Relaxed surfaces of LuOI (P4/nmm)

Miller indices refer to the conventional cell with roughly a = 3.9 Å, c = 9.2 Å. A slab's termination, or an adsorbate's site, needn't be the most stable one. Unless it was free, the lattice is the bulk crystal's, which may come from another functional.

A (001) slab (4 I, 4 Lu and 4 O atoms), relaxed in r2SCAN+rVV10:
12
Lattice="3.8482 0 0 0 3.8482 0 0 0 30.4336" pbc="T T F"
I 2.886 2.886 7.694
Lu 0.962 0.962 9.577
O 2.886 0.962 10.638
O 0.962 2.886 10.638
Lu 2.886 2.886 11.698
I 0.962 0.962 13.576
I 2.886 2.886 16.857
Lu 0.962 0.962 18.736
O 2.886 0.962 19.796
O 0.962 2.886 19.796
Lu 2.886 2.886 20.856
I 0.962 0.962 22.74

A (001) slab (6 I, 6 Lu and 6 O atoms), relaxed in r2SCAN+rVV10 with the first 6 atoms held:
18
Lattice="3.8482 0 0 0 3.8482 0 0 0 39.7277" pbc="T T F"
I 2.886 2.886 16.914
Lu 0.962 0.962 18.802
O 2.886 0.962 19.864
O 0.962 2.886 19.864
Lu 2.886 2.886 20.926
I 0.962 0.962 22.814
I 2.886 2.886 7.745
Lu 0.962 0.962 9.629
O 2.886 0.962 10.689
O 0.962 2.886 10.689
Lu 2.886 2.886 11.75
I 0.962 0.962 13.63
I 2.886 2.886 26.097
Lu 0.962 0.962 27.978
O 2.886 0.962 29.038
O 0.962 2.886 29.038
Lu 2.886 2.886 30.099
I 0.962 0.962 31.982
